Relaxed surfaces of DyTaN2 (Pnma)

Miller indices refer to the conventional cell with roughly a = 5.7 Å, b = 3.2 Å, c = 10.9 Å. A slab's termination, or an adsorbate's site, needn't be the most stable one. Unless it was free, the lattice is the bulk crystal's, which may come from another functional.

A (111) slab (16 Dy, 32 N and 16 Ta atoms), relaxed in r2SCAN:
64
Lattice="6.5009 0 0 1.5968 11.3363 0 0 0 27.9726" pbc="T T F"
N 5.119 9.953 7.818
Dy 3.273 10.7 8.676
Ta 6.365 10.917 8.881
N 7.667 9.337 9.04
Dy 5.592 8.118 9.29
Ta 2.32 7.755 9.578
N 3.255 0.628 9.888
N 6.28 0.844 9.895
N 3.854 6.349 9.852
N 7.322 6.39 9.969
N 3.599 9.134 10.369
Dy 5.734 4.755 10.485
Ta 2.535 5.017 10.685
N 3.664 3.421 10.789
Ta 4.82 1.574 11.102
Dy 1.638 1.927 11.08
Dy 1.602 10.115 11.411
Ta 4.911 10.405 11.444
N 6.043 8.676 11.698
N 6.086 2.897 12.124
Ta 7.302 7.129 12.065
Dy 4.063 7.445 12.149
N 2.406 5.604 12.611
N 5.717 5.733 12.613
N 3.246 11.297 12.607
N 4.883 0.092 12.651
N 2.006 8.456 13.125
Dy 4.109 3.955 13.187
Ta 0.78 4.218 13.207
N 2.057 2.664 13.506
Ta 3.229 0.938 13.78
Dy 6.524 1.23 13.868
Dy 6.478 9.415 14.105
Ta 3.272 9.708 14.193
N 4.444 7.981 14.467
N 4.495 2.19 14.848
Ta 5.721 6.428 14.766
Dy 2.392 6.69 14.786
N 1.618 10.554 15.322
N 0.784 4.913 15.359
N 4.095 5.041 15.361
N 4.852 10.685 15.366
Dy 2.438 3.201 15.824
N 6.916 7.748 15.849
Ta 5.699 3.517 15.907
N 0.458 1.97 16.275
Ta 1.59 0.24 16.528
Dy 4.899 0.531 16.561
Dy 4.863 8.718 16.893
Ta 1.681 9.071 16.871
N 2.837 7.225 17.184
Ta 3.966 5.629 17.288
Dy 7.268 5.891 17.488
N 2.902 1.512 17.604
N 5.68 4.255 18.003
N 2.647 4.297 18.121
N 6.722 9.802 18.078
N 3.246 10.017 18.084
Ta 4.181 2.89 18.395
Dy 0.909 2.527 18.683
N 5.335 1.309 18.933
Ta 1.733 11.065 19.091
Dy 4.825 11.282 19.297
N 1.382 0.692 20.155

A (112) slab (20 Dy, 40 N and 20 Ta atoms), relaxed in r2SCAN:
80
Lattice="6.5009 0 0 3.1935 12.329 0 0 0 28.164" pbc="T T F"
N 6.692 11.913 7.822
N 5.007 2.355 8.114
Dy 1.62 0.221 8.726
N 9.279 11.204 8.821
Ta 4.73 0.558 8.856
Dy 7.212 9.925 8.87
N 5.445 8.101 9.016
N 2.432 8.101 9.129
Ta 3.903 9.529 9.057
Ta 6.356 3.121 9.315
Dy 3.307 3.498 9.304
N 5.253 5.032 9.318
Dy 7.355 6.366 9.279
Ta 4.133 6.616 9.535
N 5.196 10.707 10.149
N 3.26 1.211 10.243
N 6.459 1.375 10.358
N 1.2 4.224 10.503
Ta 2.409 8.387 11.324
N 7.634 9.973 11.307
Dy 3.164 11.47 11.316
N 4.016 6.766 11.549
Dy 5.663 8.643 11.489
Ta 6.453 11.709 11.483
N 7.315 6.884 11.582
Ta 4.84 1.951 11.741
Dy 1.649 2.209 11.844
N 3.645 3.675 11.802
Dy 5.713 5.011 11.758
Ta 2.391 5.29 11.834
N 3.586 9.433 12.665
N 4.845 12.272 12.825
N 4.856 0.064 12.857
N 6.096 2.912 13.033
Ta 7.307 7.04 13.806
N 6.044 8.663 13.848
Dy 8.066 10.151 13.817
Dy 4.026 7.292 13.926
N 2.389 5.48 14.046
Ta 4.844 10.386 13.965
N 5.708 5.579 14.118
Ta 3.254 0.673 14.199
Dy 4.071 3.767 14.238
Dy 6.533 0.907 14.347
N 2.054 2.396 14.316
Ta 7.291 4.019 14.358
N 8.503 8.146 15.131
N 3.242 10.994 15.307
N 6.447 11.116 15.339
N 4.512 1.626 15.499
Ta 5.706 5.768 16.33
Dy 6.449 8.85 16.32
Dy 2.384 6.048 16.406
N 4.453 7.384 16.362
Ta 3.258 9.108 16.423
N 7.283 4.175 16.582
N 4.082 4.293 16.615
Dy 2.435 2.416 16.675
Ta 4.838 11.679 16.681
Ta 5.689 2.671 16.84
Dy 8.127 11.918 16.848
N 0.464 1.085 16.857
N 6.898 6.835 17.661
N 8.139 9.684 17.806
N 4.838 9.848 17.921
N 2.902 0.352 18.015
Ta 3.964 4.443 18.629
N 2.845 6.026 18.846
Ta 8.243 7.938 18.849
Dy 7.243 4.693 18.885
Dy 4.791 7.56 18.86
N 5.665 2.958 19.035
Ta 4.194 1.53 19.106
N 2.653 2.957 19.148
Dy 0.886 1.133 19.294
Ta 3.367 10.501 19.308
N 8.513 12.183 19.343
Dy 6.477 10.838 19.438
N 3.09 8.704 20.05
N 4.599 11.474 20.342

A (011) slab (16 Dy, 32 N and 16 Ta atoms), relaxed in r2SCAN:
64
Lattice="5.6464 0 0 0 11.4482 0 0 0 27.003" pbc="T T F"
Dy 3.133 5.436 7.739
Dy 5.337 11.16 7.739
N 1.622 0.971 8.197
N 1.202 6.695 8.197
Ta 3.193 2.296 8.596
Ta 5.276 8.02 8.596
N 4.63 3.783 8.824
N 3.84 9.507 8.824
N 1.893 3.91 8.851
N 0.93 9.634 8.851
Ta 0.435 5.218 9.366
Ta 2.388 10.942 9.366
N 4.252 0.764 9.581
N 4.217 6.488 9.581
Dy 0.447 2.211 9.934
Dy 2.376 7.935 9.934
Dy 3.302 4.528 10.791
Dy 5.167 10.252 10.791
N 1.488 0.154 11.163
N 1.336 5.878 11.163
Ta 3.28 1.431 11.528
Ta 5.19 7.155 11.528
N 4.737 2.804 11.935
N 3.733 8.528 11.935
N 1.91 2.927 11.993
N 0.913 8.651 11.993
Ta 0.445 4.284 12.384
Ta 2.378 10.008 12.384
N 4.282 5.566 12.749
N 4.187 11.29 12.749
Dy 0.503 1.214 13.127
Dy 2.32 6.938 13.127
Dy 3.326 3.604 13.876
Dy 5.143 9.328 13.876
N 1.364 4.976 14.254
N 1.459 10.7 14.254
Ta 3.268 0.533 14.62
Ta 5.202 6.257 14.62
N 4.733 1.891 15.01
N 3.737 7.615 15.01
N 1.914 2.013 15.068
N 0.91 7.737 15.068
Ta 0.457 3.386 15.475
Ta 2.366 9.11 15.475
N 4.311 4.663 15.84
N 4.159 10.387 15.84
Dy 0.479 0.289 16.212
Dy 2.344 6.013 16.212
Dy 3.27 2.607 17.069
Dy 5.199 8.331 17.069
N 1.429 4.054 17.422
N 1.394 9.778 17.422
Ta 5.211 5.323 17.637
Ta 3.259 11.047 17.637
N 4.716 0.908 18.152
N 1.806 1.034 18.179
N 3.754 6.632 18.152
N 1.017 6.758 18.179
Ta 0.37 2.521 18.407
Ta 2.453 8.245 18.407
N 4.445 3.846 18.806
N 4.025 9.57 18.806
Dy 2.514 5.105 19.264
Dy 0.309 10.829 19.264

A (012) slab (16 Dy, 32 N and 16 Ta atoms), relaxed in r2SCAN:
64
Lattice="5.6464 0 0 0 12.7359 0 0 0 26.5809" pbc="T T F"
Dy 5.389 0.774 7.724
Ta 5.08 10.318 7.944
N 1.623 1.834 8.435
N 0.896 11.641 8.443
N 3.743 11.574 8.391
N 4.237 8.579 8.523
Dy 3.31 6.444 9.116
Ta 3.193 3.1 9.208
Dy 2.32 9.789 9.246
Ta 2.371 0.17 9.31
N 4.263 1.324 9.707
N 4.679 4.45 9.717
N 1.92 4.548 9.836
N 1.373 7.506 9.859
Ta 5.226 8.684 10.393
Dy 0.434 2.662 10.473
Dy 5.158 11.874 10.505
Ta 0.505 5.787 10.596
N 1.425 0.359 11.192
N 4.253 6.855 11.189
N 3.739 9.913 11.185
N 0.93 10.021 11.269
Ta 3.26 1.503 11.75
Dy 3.346 4.694 11.839
Dy 2.358 8.127 12.031
Ta 2.391 11.293 11.965
N 4.741 2.755 12.542
N 1.344 5.883 12.536
N 1.907 2.845 12.6
N 4.18 12.38 12.649
Ta 5.191 7.043 13.222
Dy 0.481 0.91 13.318
Dy 5.166 10.196 13.263
Ta 0.455 4.063 13.359
N 1.467 11.461 13.932
N 4.303 5.223 14.045
N 3.74 8.261 13.981
N 0.906 8.35 14.039
Dy 3.289 2.979 14.55
Ta 3.256 12.549 14.616
Dy 2.3 6.411 14.742
Ta 2.386 9.603 14.831
N 4.716 1.085 15.312
N 1.908 1.193 15.396
N 1.394 4.25 15.392
N 4.222 10.747 15.389
Ta 5.141 5.319 15.985
Dy 5.213 8.444 16.108
Dy 0.489 11.968 16.076
Ta 0.421 2.422 16.188
N 4.274 3.6 16.722
N 3.727 6.557 16.745
N 0.967 6.656 16.863
N 1.383 9.782 16.874
Dy 3.326 1.317 17.335
Ta 3.275 10.935 17.271
Ta 2.454 8.006 17.373
Dy 2.336 4.662 17.465
N 1.409 2.527 18.058
N 4.023 9.272 18.146
N 4.75 12.2 18.138
N 1.903 12.268 18.19
Ta 0.566 0.787 18.637
Dy 0.258 10.332 18.857

A (110) slab (16 Dy, 32 N and 16 Ta atoms), relaxed in r2SCAN:
64
Lattice="6.5009 0 0 0 10.9855 0 0 0 28.4189" pbc="T T F"
N 3.564 8.484 7.809
Dy 1.694 9.398 8.465
Ta 4.811 9.695 8.567
N 6.087 8.167 9.121
N 6.378 0.069 9.283
N 3.331 10.945 9.343
Dy 4.024 7.048 9.658
Ta 0.723 6.757 10.044
Dy 1.703 1.415 10.237
Ta 5.001 1.089 10.374
N 2.035 8.278 10.466
N 2.194 5.402 10.638
N 5.692 5.574 10.75
N 6.126 2.634 10.896
Dy 0.032 9.453 11.249
Ta 3.306 9.782 11.245
Dy 4.096 4.003 11.527
Ta 0.763 4.282 11.667
N 4.439 8.166 11.88
N 4.905 0.051 12.14
N 1.683 10.946 12.095
N 2.052 2.835 12.293
Ta 5.696 6.761 12.601
Dy 2.454 7.041 12.591
Ta 3.244 1.251 13.029
Dy 0.067 1.507 13.075
N 0.406 8.312 13.308
N 0.775 5.4 13.454
N 4.089 5.552 13.478
N 4.506 2.7 13.708
Dy 4.879 9.484 14.019
Ta 1.702 9.757 14.027
Dy 2.477 3.991 14.4
Ta 5.655 4.264 14.392
N 2.85 8.193 14.711
N 3.267 0.06 14.941
N 0.08 10.893 14.965
N 0.449 2.819 15.111
Dy 0.788 7 15.344
Ta 4.112 6.744 15.39
Ta 1.661 1.269 15.818
Dy 4.902 1.549 15.828
N 5.305 8.327 16.126
N 2.451 5.544 16.279
N 5.673 5.454 16.324
N 2.917 2.673 16.539
Ta 0.092 9.774 16.752
Dy 3.26 9.496 16.892
Dy 0.823 3.961 17.17
Ta 4.05 4.289 17.174
N 1.231 8.127 17.523
N 1.664 0.081 17.669
N 5.163 10.895 17.781
N 5.322 2.785 17.953
Ta 2.355 6.582 18.045
Dy 5.654 6.908 18.182
Ta 0.133 1.265 18.375
Dy 3.332 1.555 18.761
N 4.025 5.452 19.075
N 0.978 5.561 19.136
N 1.269 2.674 19.297
Ta 2.545 4.202 19.852
Dy 5.663 3.906 19.954
N 3.793 2.992 20.61

A (102) slab (12 Dy, 24 N and 12 Ta atoms), relaxed in r2SCAN:
48
Lattice="3.2219 0 0 0 15.7546 0 0 0 26.0588" pbc="T T F"
Dy 2.416 0.667 7.816
N 0.805 2.44 7.806
N 0.805 14.528 8.046
Dy 2.416 4.183 8.052
N 2.416 6.825 8.347
Ta 2.416 13.08 8.405
N 2.416 11.027 8.491
Ta 2.416 9.035 8.702
Ta 0.805 6.66 9.58
N 0.805 4.592 9.69
N 2.416 0.933 10.019
Ta 0.805 2.459 9.998
N 0.805 8.892 9.988
N 2.416 13.201 10.314
Dy 0.805 11.275 10.36
Dy 0.805 15.019 10.516
Dy 2.416 4.743 11.639
N 0.805 6.595 11.704
Dy 2.416 8.459 11.848
N 0.805 3.007 12.133
N 2.416 10.913 12.108
Ta 2.416 1.509 12.202
N 2.416 15.138 12.404
Ta 2.416 13.115 12.467
Ta 0.805 10.734 13.592
N 0.805 8.711 13.655
N 2.416 5.088 13.926
Ta 0.805 6.586 13.857
N 0.805 12.937 13.951
Dy 0.805 15.39 14.211
N 2.416 1.5 14.355
Dy 0.805 3.352 14.42
Dy 2.416 8.831 15.543
N 0.805 10.649 15.745
Dy 2.416 12.574 15.698
N 0.805 7.162 16.04
Ta 2.416 5.636 16.061
N 2.416 14.957 16.07
N 2.416 3.502 16.369
Ta 2.416 1.435 16.479
Ta 0.805 14.814 17.357
N 0.805 12.822 17.568
N 0.805 1.27 17.712
Ta 0.805 10.769 17.653
Dy 0.805 3.911 18.006
N 2.416 9.321 18.013
Dy 0.805 7.427 18.243
N 2.416 5.655 18.253

A (014) slab (20 Dy, 40 N and 20 Ta atoms), relaxed in r2SCAN:
80
Lattice="5.6464 0 0 0 16.9342 0 0 0 27.0135" pbc="T T F"
Ta 5.12 16.159 7.903
N 4.295 14.376 7.991
N 3.733 0.231 8.754
N 0.908 0.25 8.841
Dy 5.18 2.325 8.839
N 4.249 4.481 8.95
Ta 3.414 6.323 8.967
Dy 2.378 15.235 8.961
Ta 5.04 13.616 9.664
N 1.96 7.377 9.85
N 4.776 7.37 9.772
Dy 3.338 9.505 9.824
N 1.441 3.06 9.881
N 4.319 11.695 9.974
Ta 2.293 1.186 10.058
Dy 0.501 5.387 10.072
Ta 3.235 3.98 10.733
N 3.709 14.522 10.819
Dy 5.13 16.639 10.83
N 4.201 1.986 10.929
N 1.412 10.219 10.865
N 0.891 14.578 10.894
Ta 0.559 8.363 11.042
Dy 2.357 12.551 11.063
Ta 5.251 11.118 11.757
N 1.422 0.601 11.899
N 4.732 4.857 11.93
Dy 3.349 6.91 11.873
N 4.268 9.167 11.896
N 1.896 4.925 12.013
Dy 0.444 2.893 12.134
Ta 2.315 15.549 12.055
Ta 3.267 1.38 12.847
N 1.406 7.802 12.881
N 3.765 12.054 12.903
Dy 5.142 14.127 12.864
N 0.94 12.139 12.986
N 4.188 16.372 13.043
Dy 2.386 10.087 13.125
Ta 0.442 5.869 13.193
Ta 5.205 8.613 13.821
Dy 3.26 4.395 13.888
N 4.707 2.344 14.027
N 1.459 15.045 13.97
Dy 0.504 0.355 14.15
N 1.881 2.428 14.11
N 4.24 6.681 14.132
Ta 2.38 13.103 14.166
Dy 5.202 11.589 14.88
N 3.751 9.558 15
Ta 3.331 15.867 14.958
N 1.379 5.316 15.118
Dy 2.297 7.572 15.14
N 0.915 9.625 15.084
N 4.224 13.882 15.114
Ta 0.396 3.364 15.257
Dy 3.29 1.931 15.95
Ta 5.087 6.119 15.972
N 4.234 4.264 16.148
N 1.445 12.496 16.084
N 4.755 16.839 16.12
Dy 0.516 14.778 16.184
N 1.937 16.894 16.195
Ta 2.411 10.502 16.28
Dy 5.145 9.095 16.942
N 1.327 2.787 17.039
Ta 3.354 13.296 16.956
N 4.205 11.422 17.132
Dy 2.309 4.977 17.189
N 0.87 7.112 17.241
N 3.687 7.105 17.164
Ta 0.607 0.867 17.349
Ta 2.232 8.159 18.047
N 1.398 10.002 18.063
Dy 3.268 16.181 18.053
Dy 0.467 12.158 18.174
N 4.738 14.232 18.173
N 1.914 14.251 18.26
N 1.351 0.106 19.023
Ta 0.526 15.257 19.11

A (010) slab (16 Dy, 32 N and 16 Ta atoms), relaxed in r2SCAN:
64
Lattice="5.6464 0 0 0 10.9855 0 0 0 26.6166" pbc="T T F"
Dy 2.556 6.883 7.598
Dy 5.38 9.596 7.598
Ta 3.154 1.337 7.828
N 4.629 2.659 7.784
N 1.805 2.834 7.784
Ta 0.331 4.155 7.828
N 4.374 5.621 7.851
N 1.551 10.857 7.851
N 3.717 8.134 9.136
N 0.894 8.344 9.136
N 4.176 0.008 9.171
Dy 0.423 1.501 9.235
Dy 3.246 3.992 9.235
N 1.353 5.485 9.171
Ta 5.181 6.679 9.345
Ta 2.357 9.8 9.345
Ta 3.251 1.268 10.892
N 4.714 2.688 10.92
N 1.891 2.804 10.92
Ta 0.428 4.225 10.892
N 4.27 5.59 10.898
Dy 2.319 7.021 10.872
Dy 5.142 9.457 10.872
N 1.447 10.888 10.898
N 4.183 0.054 12.498
Dy 0.483 1.486 12.504
Dy 3.307 4.007 12.504
N 1.36 5.438 12.498
Ta 5.211 6.743 12.497
N 3.745 8.168 12.506
N 0.921 8.31 12.506
Ta 2.388 9.735 12.497
Ta 3.259 1.251 14.119
N 4.725 2.676 14.11
N 1.902 2.817 14.11
Ta 0.436 4.242 14.119
N 4.286 5.547 14.118
Dy 2.34 6.979 14.112
Dy 5.163 9.499 14.112
N 1.463 10.931 14.118
N 4.2 0.097 15.718
Dy 0.504 1.528 15.745
Dy 3.327 3.964 15.745
N 1.376 5.395 15.718
Ta 5.219 6.761 15.725
N 3.756 8.181 15.696
N 0.932 8.297 15.696
Ta 2.396 9.718 15.725
Ta 3.289 1.186 17.271
Ta 0.466 4.307 17.271
N 4.293 5.5 17.445
Dy 2.4 6.994 17.381
Dy 5.223 9.484 17.381
N 1.47 10.978 17.445
N 4.753 2.641 17.481
N 1.929 2.851 17.481
N 4.095 0.129 18.766
N 1.272 5.364 18.766
Ta 5.315 6.83 18.788
N 3.841 8.152 18.833
N 1.018 8.326 18.833
Ta 2.492 9.648 18.788
Dy 0.267 1.39 19.019
Dy 3.09 4.103 19.019
